Relaxed structures: P4/mmm TiAlN2(001) [rock salt (100)] on P63/mmc Ti2InN(10-10)

5 cells of TiAlN2(001) on 1 of Ti2InN(10-10), with [100] along [1-210]; the film is strained by +4.8% and −4.2% in the plane and −0.2% along its normal. The learned potential PET-MAD placed the film on the substrate, for up to three pairs of terminations. DFT then relaxed up to 6 Å on each side of the interface, with the rest of the substrate held and the rest of the film rigid, and the same atoms of each slab alone.

The interface (15 Al, 10 In, 40 N and 35 Ti atoms), relaxed in r2SCAN+rVV10:
100
Lattice="3.0649 0 0 0 13.9992 0 0 0 40.32" pbc="T T F"
In 0.005 10.498 7.225
Ti 1.532 8.127 8.447
Ti 1.539 12.865 8.448
N 3.064 7.001 9.124
N 0.001 13.995 9.117
In 1.533 10.5 9.997
Ti 1.534 1.032 10.06
Ti 1.534 5.963 10.063
In 0.002 3.498 10.598
Ti 3.063 8.125 10.972
Ti 0.001 12.874 10.971
N 1.533 0.017 11.838
N 1.532 6.985 11.838
Ti 3.064 1.128 12.7
Ti 0.001 5.867 12.7
In 0 10.5 12.658
In 1.532 3.5 13.559
Ti 1.532 8.122 13.559
Ti 1.532 12.877 13.559
N 0 0 14.443
N 0 7 14.443
Ti 1.532 1.123 15.328
Ti 1.532 5.877 15.328
In 1.532 10.499 15.328
In 0 3.5 15.977
Ti 0 8.151 16.194
Ti 0 12.848 16.195
N 1.533 7.07 17.088
N 1.533 13.93 17.089
Ti 0.001 1.069 17.938
Ti 0.001 5.932 17.938
In 0.001 10.5 18.222
In 1.533 3.5 18.315
Ti 1.533 8.128 18.884
Ti 1.533 12.873 18.885
N 0.001 7.149 19.831
N 0.001 13.852 19.832
Ti 1.534 1.01 20.542
Ti 1.534 5.993 20.543
In 0 3.502 20.555
Ti 0.002 7.655 22.342
Ti 0.002 13.347 22.338
N 1.534 9.109 22.604
Ti 0.002 10.501 22.61
N 1.534 11.894 22.603
N 1.534 0.725 22.703
N 1.534 6.277 22.703
Ti 0.002 2.129 22.837
Ti 0.002 4.873 22.837
N 1.534 3.501 23.098
Al 1.535 9.07 24.624
Al 1.535 11.932 24.624
Al 1.535 0.65 24.737
Al 1.535 6.353 24.737
N 0.002 7.716 24.706
N 0.002 10.501 24.671
N 0.002 13.286 24.706
N 0.002 2.041 24.899
Al 1.534 3.502 24.944
N 0.002 4.962 24.899
N 1.535 9.114 26.834
Ti 0.002 10.501 26.814
N 1.535 11.889 26.834
N 1.535 0.672 26.898
Ti 0.002 2.058 26.893
N 1.535 3.502 26.92
Ti 0.002 4.945 26.893
N 1.535 6.332 26.898
Ti 0.002 7.732 26.853
Ti 0.002 13.271 26.853
Al 1.535 0.702 28.949
N 0.002 2.102 28.949
Al 1.535 3.502 28.949
N 0.002 4.902 28.949
Al 1.535 6.301 28.949
N 0.002 7.701 28.949
Al 1.535 9.101 28.949
N 0.002 10.501 28.949
Al 1.535 11.901 28.949
N 0.002 13.301 28.949
N 1.534 0.701 31.018
Ti 0.001 2.102 31.025
N 1.534 3.501 31.018
Ti 0.001 4.902 31.025
N 1.534 6.301 31.018
Ti 0.001 7.701 31.025
N 1.534 9.101 31.018
Ti 0.001 10.501 31.025
N 1.534 11.901 31.018
Ti 0.001 13.301 31.025
Al 1.536 0.703 33.085
Al 1.536 3.503 33.085
Al 1.536 6.303 33.085
Al 1.536 9.103 33.085
Al 1.536 11.902 33.085
N 3.062 2.102 33.172
N 3.062 4.902 33.172
N 3.062 7.702 33.172
N 3.062 10.502 33.172
N 3.062 13.302 33.172

The strained slab of P4/mmm TiAlN2(001) [rock salt (100)] alone (15 Al, 30 N and 15 Ti atoms), relaxed in r2SCAN+rVV10:
60
Lattice="3.0649 0 0 0 13.9992 0 0 0 24" pbc="T T F"
N 1.537 0.702 6.76
Ti 0.004 2.102 6.792
N 1.537 3.502 6.76
Ti 0.004 4.902 6.792
N 1.537 6.302 6.76
Ti 0.004 7.702 6.792
N 1.537 9.101 6.76
Ti 0.004 10.501 6.792
N 1.537 11.901 6.76
Ti 0.004 13.301 6.792
Al 1.537 0.702 8.818
N 0.004 2.102 8.812
Al 1.537 3.502 8.818
N 0.004 4.902 8.812
Al 1.537 6.302 8.818
N 0.004 7.701 8.812
Al 1.537 9.102 8.818
N 0.004 10.502 8.812
Al 1.537 11.902 8.818
N 0.004 13.301 8.812
N 1.537 0.702 10.893
Ti 0.005 2.102 10.904
N 1.537 3.502 10.893
Ti 0.005 4.902 10.904
N 1.537 6.302 10.893
Ti 0.005 7.702 10.904
N 1.537 9.101 10.893
Ti 0.005 10.501 10.904
N 1.537 11.901 10.893
Ti 0.005 13.301 10.904
Al 1.538 0.702 12.982
N 0.005 2.102 12.982
Al 1.538 3.502 12.982
N 0.005 4.902 12.982
Al 1.538 6.302 12.982
N 0.005 7.702 12.982
Al 1.538 9.101 12.982
N 0.005 10.501 12.982
Al 1.538 11.901 12.982
N 0.005 13.301 12.982
N 1.537 0.701 15.051
Ti 0.005 2.102 15.058
N 1.537 3.501 15.051
Ti 0.005 4.902 15.058
N 1.537 6.301 15.051
Ti 0.005 7.702 15.058
N 1.537 9.101 15.051
Ti 0.005 10.501 15.058
N 1.537 11.901 15.051
Ti 0.005 13.301 15.058
Al 1.539 0.703 17.118
Al 1.539 3.503 17.118
Al 1.539 6.303 17.118
Al 1.539 9.103 17.118
Al 1.539 11.902 17.118
N 0 2.103 17.205
N 0 4.902 17.205
N 0 7.702 17.205
N 0 10.502 17.205
N 0 13.302 17.205

The interface (15 Al, 10 In, 40 N and 35 Ti atoms), relaxed in r2SCAN+rVV10:
100
Lattice="3.0649 0 0 0 13.9992 0 0 0 40.32" pbc="T T F"
In 0.005 10.498 7.156
Ti 1.532 8.127 8.377
Ti 1.539 12.865 8.378
N 0.001 13.995 9.047
N 3.064 7.001 9.054
In 1.533 10.5 9.927
Ti 1.534 1.032 9.991
Ti 1.534 5.963 9.993
In 0.002 3.498 10.528
Ti 3.063 8.125 10.903
Ti 0.001 12.874 10.902
N 1.533 0.017 11.769
N 1.532 6.985 11.769
Ti 3.064 1.128 12.631
Ti 0.001 5.867 12.631
In 0 10.5 12.588
In 1.532 3.5 13.489
Ti 1.532 8.122 13.489
Ti 1.532 12.877 13.489
N 0 0 14.374
N 0 7 14.374
Ti 1.532 1.123 15.259
Ti 1.532 5.877 15.259
In 1.532 10.499 15.259
In 0 3.5 15.958
Ti 0 8.138 16.133
Ti 0 12.859 16.131
N 1.533 7.032 17.016
N 1.532 13.964 17.015
Ti 0 1.092 17.881
Ti 0 5.906 17.882
In 0.001 10.496 18.148
In 1.533 3.499 18.363
Ti 1.533 8.073 18.815
Ti 1.533 12.919 18.809
N 0 13.909 19.748
N 0 7.08 19.753
Ti 1.533 1.042 20.522
Ti 1.533 5.944 20.522
In 0 3.491 20.651
N 1.533 0.646 22.73
N 1.533 6.333 22.73
N 1.532 9.098 22.743
N 1.532 11.88 22.743
Al 0 7.734 22.822
Al 0.001 10.489 22.809
Al 0 13.245 22.823
Al 0 2.09 22.912
Al 3.065 4.889 22.913
N 1.532 3.49 23.034
Ti 1.532 0.653 24.896
Ti 1.532 6.325 24.896
N 0 7.709 24.899
Ti 1.532 9.092 24.896
N 0 10.489 24.891
Ti 1.532 11.886 24.896
N 0 13.269 24.899
N 0 2.067 24.969
Ti 1.532 3.489 24.962
N 0 4.912 24.969
N 1.532 0.671 27.007
Al 0 2.077 27.006
Al 0 4.902 27.006
N 1.532 6.307 27.007
Al 0 7.695 26.998
N 1.532 9.096 27.005
Al 0 10.489 26.993
N 1.532 11.881 27.005
Al 0 13.282 26.998
N 1.532 3.489 27.05
Ti 1.532 0.689 29.098
N 0 2.089 29.098
Ti 1.532 3.489 29.098
N 0 4.889 29.098
Ti 1.532 6.289 29.098
N 0 7.689 29.098
Ti 1.532 9.089 29.098
N 0 10.489 29.098
Ti 1.532 11.889 29.098
N 0 13.288 29.098
N 1.53 0.69 31.168
Al 0.001 2.089 31.171
N 1.53 3.49 31.168
Al 0.001 4.889 31.171
N 1.53 6.29 31.168
Al 0.001 7.689 31.171
N 1.53 9.089 31.168
Al 0.001 10.489 31.171
N 1.53 11.889 31.168
Al 0.001 13.289 31.171
Ti 1.527 0.687 33.168
N 3.06 2.087 33.21
Ti 1.527 3.487 33.168
N 3.06 4.887 33.21
Ti 1.527 6.287 33.168
N 3.06 7.687 33.21
Ti 1.527 9.086 33.168
N 3.06 10.487 33.21
Ti 1.527 11.886 33.168
N 3.06 13.287 33.21

The strained slab of P4/mmm TiAlN2(001) [rock salt (100)] alone (15 Al, 30 N and 15 Ti atoms), relaxed in r2SCAN+rVV10:
60
Lattice="3.0649 0 0 0 13.9992 0 0 0 24" pbc="T T F"
N 1.533 0.684 6.768
N 1.533 3.484 6.768
N 1.533 6.284 6.768
N 1.533 9.083 6.768
N 1.533 11.883 6.768
Al 0.001 2.084 6.877
Al 0.001 4.884 6.877
Al 0.001 7.683 6.877
Al 0.001 10.483 6.877
Al 0.001 13.283 6.877
Ti 1.534 0.684 8.914
N 0.001 2.084 8.915
Ti 1.534 3.484 8.914
N 0.001 4.883 8.915
Ti 1.534 6.283 8.914
N 0.001 7.683 8.915
Ti 1.534 9.083 8.914
N 0.001 10.483 8.915
Ti 1.534 11.883 8.914
N 0.001 13.283 8.915
N 1.534 0.684 11.008
Al 0.001 2.084 10.999
N 1.534 3.483 11.008
Al 0.001 4.883 10.999
N 1.534 6.283 11.008
Al 0.001 7.683 10.999
N 1.534 9.083 11.008
Al 0.001 10.483 10.999
N 1.534 11.883 11.008
Al 0.001 13.283 10.999
Ti 1.534 0.683 13.09
N 0.002 2.083 13.09
Ti 1.534 3.483 13.09
N 0.002 4.883 13.09
Ti 1.534 6.283 13.09
N 0.002 7.683 13.09
Ti 1.534 9.083 13.09
N 0.002 10.483 13.09
Ti 1.534 11.883 13.09
N 0.002 13.283 13.09
N 1.532 0.684 15.16
Al 0.003 2.083 15.163
N 1.532 3.484 15.16
Al 0.003 4.883 15.163
N 1.532 6.284 15.16
Al 0.003 7.683 15.163
N 1.532 9.084 15.16
Al 0.003 10.483 15.163
N 1.532 11.884 15.16
Al 0.003 13.283 15.163
Ti 1.528 0.681 17.16
N 3.061 2.082 17.202
Ti 1.528 3.481 17.16
N 3.061 4.882 17.202
Ti 1.528 6.281 17.16
N 3.061 7.681 17.202
Ti 1.528 9.081 17.16
N 3.061 10.481 17.202
Ti 1.528 11.88 17.16
N 3.061 13.281 17.202
